Relaxed structures: Cmcm CsCuO(100) on Fm-3m SrO(100)

1 cell of CsCuO(100) on 4 of SrO(100), with [001] along [001]; the film is strained by +4.7% and +0.8% in the plane and −2.0% along its normal. The learned potential PET-MAD placed the film on the substrate, for up to three pairs of terminations. DFT then relaxed up to 6 Å on each side of the interface, with the rest of the substrate held and the rest of the film rigid, and the same atoms of each slab alone.

The interface (16 Cs, 16 Cu, 44 O and 28 Sr atoms), relaxed in r2SCAN+rVV10:
104
Lattice="3.6408 3.6408 0 -7.2816 7.2816 0 0 0 53.76" pbc="T T F"
Sr 0 0 7.333
Sr -3.641 3.641 7.333
Sr 0 3.641 7.333
Sr -3.641 7.282 7.333
O -1.822 5.457 7.404
O 1.819 5.457 7.404
O -5.462 9.098 7.404
O -1.821 9.098 7.404
O -0.001 0.001 9.884
Sr -1.82 1.822 9.883
Sr 1.821 1.822 9.883
O -3.642 3.642 9.884
O -0.001 3.642 9.884
Sr -5.461 5.463 9.883
Sr -1.82 5.463 9.883
O -3.642 7.283 9.884
Sr 0 0 12.465
O -1.82 1.82 12.465
O 1.82 1.82 12.465
Sr -3.641 3.641 12.465
Sr 0 3.641 12.465
O -5.461 5.461 12.465
O -1.82 5.461 12.465
Sr -3.641 7.282 12.465
O 0 0 15.039
Sr -1.82 1.82 15.039
Sr 1.82 1.82 15.039
O -3.641 3.641 15.039
O 0 3.641 15.039
Sr -5.461 5.461 15.039
Sr -1.82 5.461 15.039
O -3.641 7.282 15.039
Sr 0 0 17.613
O -1.82 1.82 17.613
O 1.82 1.82 17.613
Sr -3.641 3.641 17.613
Sr 0 3.641 17.613
O -5.461 5.461 17.613
O -1.82 5.461 17.613
Sr -3.641 7.282 17.613
Sr 1.777 1.86 20.145
Sr -1.784 9.062 20.142
Sr -1.856 1.859 20.236
O -3.642 3.645 20.22
O 0.002 3.642 20.221
Sr -1.784 5.428 20.233
O -3.653 7.29 20.163
O -3.636 10.914 20.165
Sr -3.663 7.292 22.556
Sr -3.632 10.902 22.559
O -1.772 1.779 22.745
O -1.866 5.514 22.738
O -5.448 9.077 22.7
O -1.85 9.119 22.693
Sr 0.007 3.644 22.953
Sr -3.648 3.658 22.951
O -3.636 3.69 25.714
O 0.001 3.693 25.71
Cs -0.486 0.645 25.816
Cu -1.819 3.704 25.78
Cu 0.013 5.511 25.78
Cs -3.047 6.856 25.826
O 0.063 0.109 28.684
Cs 0.487 3.322 28.671
Cs -4.026 4.18 28.672
Cu -5.406 7.398 28.683
O -3.593 7.405 28.685
Cu -3.585 9.218 28.687
Cs -0.398 0.599 31.607
O -3.587 3.739 31.609
Cu -1.773 3.76 31.607
O 0.042 3.769 31.61
Cu 0.054 5.574 31.608
Cs -3.151 6.904 31.611
O 0.054 0.098 34.553
Cs 0.49 3.263 34.556
Cs -4.038 4.24 34.551
Cu -5.414 7.4 34.551
O -3.598 7.41 34.555
Cu -3.587 9.214 34.552
Cs -0.398 0.599 37.495
O -3.587 3.739 37.498
Cu -1.773 3.76 37.495
O 0.042 3.769 37.499
Cu 0.054 5.574 37.497
Cs -3.151 6.904 37.5
O 0.054 0.098 40.442
Cs 0.49 3.263 40.445
Cs -4.038 4.24 40.44
Cu -5.414 7.4 40.44
O -3.598 7.41 40.444
Cu -3.587 9.214 40.441
Cs -0.414 0.594 43.34
Cs -3.133 6.933 43.346
O -3.596 3.754 43.495
Cu -1.78 3.764 43.494
O 0.037 3.764 43.497
Cu 0.048 5.579 43.49
O 0.035 0.112 46.203
Cu -5.431 7.406 46.213
O -3.613 7.402 46.209
Cu -3.603 9.218 46.216
Cs 0.614 3.173 46.36
Cs -4.17 4.361 46.364

The strained slab of Cmcm CsCuO(100) alone (16 Cs, 16 Cu and 16 O atoms), relaxed in r2SCAN+rVV10:
48
Lattice="3.6408 3.6408 0 -7.2816 7.2816 0 0 0 34.56" pbc="T T F"
Cs -0.577 0.704 6.964
Cs -3.073 6.821 6.97
O -3.637 3.768 7.118
Cu -1.817 3.768 7.114
O 0.001 3.771 7.113
Cu 0 5.59 7.114
O 0 0.098 9.824
Cu -5.469 7.387 9.83
O -3.656 7.394 9.84
Cu -3.649 9.207 9.833
Cs 0.465 3.312 9.95
Cs -4.092 4.211 9.958
Cs -0.405 0.611 12.858
O -3.595 3.75 12.86
Cu -1.781 3.771 12.858
O 0.035 3.781 12.862
Cu 0.046 5.585 12.859
Cs -3.158 6.916 12.862
O 0.046 0.11 15.804
Cs 0.482 3.275 15.807
Cs -4.046 4.252 15.802
Cu -5.422 7.412 15.802
O -3.606 7.421 15.806
Cu -3.595 9.226 15.803
Cs -0.405 0.611 18.747
O -3.595 3.75 18.749
Cu -1.781 3.771 18.747
Cu 0.046 5.585 18.748
O 0.035 3.781 18.751
Cs -3.158 6.916 18.751
O 0.046 0.11 21.693
Cs 0.482 3.275 21.696
Cs -4.046 4.252 21.691
Cu -5.422 7.412 21.691
O -3.606 7.421 21.695
Cu -3.595 9.226 21.692
Cs -0.422 0.605 24.591
Cs -3.141 6.945 24.597
O -3.603 3.766 24.746
Cu -1.788 3.776 24.745
O 0.029 3.776 24.748
Cu 0.04 5.59 24.741
O 0.027 0.124 27.454
Cu -5.439 7.417 27.465
O -3.621 7.414 27.46
Cu -3.611 9.229 27.468
Cs 0.606 3.185 27.611
Cs -4.178 4.373 27.615
